Relaxed crystal structures

RbNaS (P4/nmm), relaxed in PBE:
{"group": "P4/nmm", "origin": 2, "cell": {"a": 4.733, "c": 7.657}, "sites": [["Rb", "2c", 0.25, 0.25, 0.3509], ["Na", "2a", 0.75, 0.25, 0], ["S", "2c", 0.25, 0.25, 0.794]]}

NaHS (P21/m), relaxed in PBE:
{"group": "P2_1/m", "cell": {"a": 7.737, "b": 4.528, "c": 3.949, "beta": 130.13}, "sites": [["Na", "2e", 0.268, 0.25, 0.0005], ["S", "2e", 0.7508, 0.25, 0.493], ["H", "2e", 0.8931, 0.25, 0.9422]]}

NaPS3 (P21/m), relaxed in PBE:
{"group": "P2_1/m", "cell": {"a": 6.73, "b": 8.066, "c": 9.345, "beta": 90.17}, "sites": [["Na", "4f", 0.7245, 0.0091, 0.2339], ["P", "2e", 0.3215, 0.25, 0.4135], ["P", "2e", 0.1944, 0.25, 0.1083], ["S", "4f", 0.2462, 0.0553, 0.2625], ["S", "2e", 0.6135, 0.25, 0.4544], ["S", "2e", 0.1333, 0.25, 0.5765], ["S", "2e", 0.4067, 0.25, 0.9596], ["S", "2e", 0.9117, 0.25, 0.0414]]}

RbNa2I3 (P-3m1), relaxed in PBE:
{"group": "P-3m1", "cell": {"a": 4.809, "c": 11.999}, "sites": [["Rb", "1a", 0, 0, 0], ["I", "2d", "1/3", "2/3", 0.1983], ["Na", "2d", "2/3", "1/3", 0.3481], ["I", "1b", 0, 0, 0.5]]}

RbNa2SbS4 (I-42m), relaxed in PBE:
{"group": "I-42m", "cell": {"a": 7.331, "c": 8.838}, "sites": [["Rb", "2a", 0, 0, 0], ["Na", "4d", 0, 0.5, 0.25], ["Sb", "2b", 0, 0, 0.5], ["S", "8i", 0.1881, 0.1881, 0.3486]]}

Na3SbS4 (I-42m), relaxed in PBE:
{"group": "I-42m", "cell": {"a": 6.323, "c": 11.819}, "sites": [["Sb", "2a", 0, 0, 0], ["Na", "2b", 0, 0, 0.5], ["Na", "4d", 0, 0.5, 0.25], ["S", "8i", 0.2165, 0.2165, 0.1151]]}

Na2WS4 (P-421c), relaxed in PBE:
{"group": "P-42_1c", "cell": {"a": 6.799, "c": 8.869}, "sites": [["Na", "4d", 0, 0.5, 0.3892], ["W", "2b", 0, 0, 0.5], ["S", "8e", 0.2694, 0.3614, 0.1396]]}

Na2B2S5 (Cmcm), relaxed in PBE:
{"group": "Cmcm", "cell": {"a": 15.383, "b": 7.776, "c": 7.935}, "sites": [["Na", "8e", 0.2627, 0, 0], ["B", "8g", 0.0918, 0.1778, 0.25], ["S", "8g", 0.2043, 0.2408, 0.25], ["S", "8g", 0.0681, 0.9489, 0.25], ["S", "4c", 0, 0.3267, 0.25]]}

Na2B2S5 (C2/c), relaxed in PBE:
{"group": "C2/c", "cell": {"a": 15.265, "b": 7.864, "c": 7.947, "beta": 96.69}, "sites": [["Na", "8f", 0.26, -0.0003, 0.0031], ["B", "8f", 0.092, 0.1844, 0.242], ["S", "8f", 0.2054, 0.2447, 0.2391], ["S", "8f", 0.0679, 0.958, 0.2417], ["S", "4e", 0, 0.3317, 0.25]]}

NaS3 (C2/c), relaxed in PBE:
{"group": "C2/c", "cell": {"a": 16.221, "b": 8.007, "c": 8.22, "beta": 117.96}, "sites": [["Na", "8f", 0.2708, -0.0014, 0.0158], ["S", "8f", -0.001, 0.3194, 0.3781], ["S", "8f", 0.0907, 0.1436, 0.1123], ["S", "8f", 0.2259, 0.2399, 0.228]]}

NaHS (P4/nmm), relaxed in PBE:
{"group": "P4/nmm", "origin": 2, "cell": {"a": 5.402, "c": 4.558}, "sites": [["Na", "2a", 0.75, 0.25, 0], ["S", "2c", 0.25, 0.25, 0.1935], ["H", "2c", 0.25, 0.25, 0.4899]]}

Na3PS4 (P-421c), relaxed in PBE:
{"group": "P-42_1c", "cell": {"a": 7.017, "c": 7.164}, "sites": [["Na", "4d", 0, 0.5, 0.4161], ["Na", "2a", 0, 0, 0], ["P", "2b", 0, 0, 0.5], ["S", "8e", 0.3103, 0.3492, 0.1653]]}

RbNaTe (P4/nmm), relaxed in PBE:
{"group": "P4/nmm", "origin": 2, "cell": {"a": 5.209, "c": 8.479}, "sites": [["Rb", "2c", 0.25, 0.25, 0.3454], ["Na", "2a", 0.75, 0.25, 0], ["Te", "2c", 0.25, 0.25, 0.7862]]}
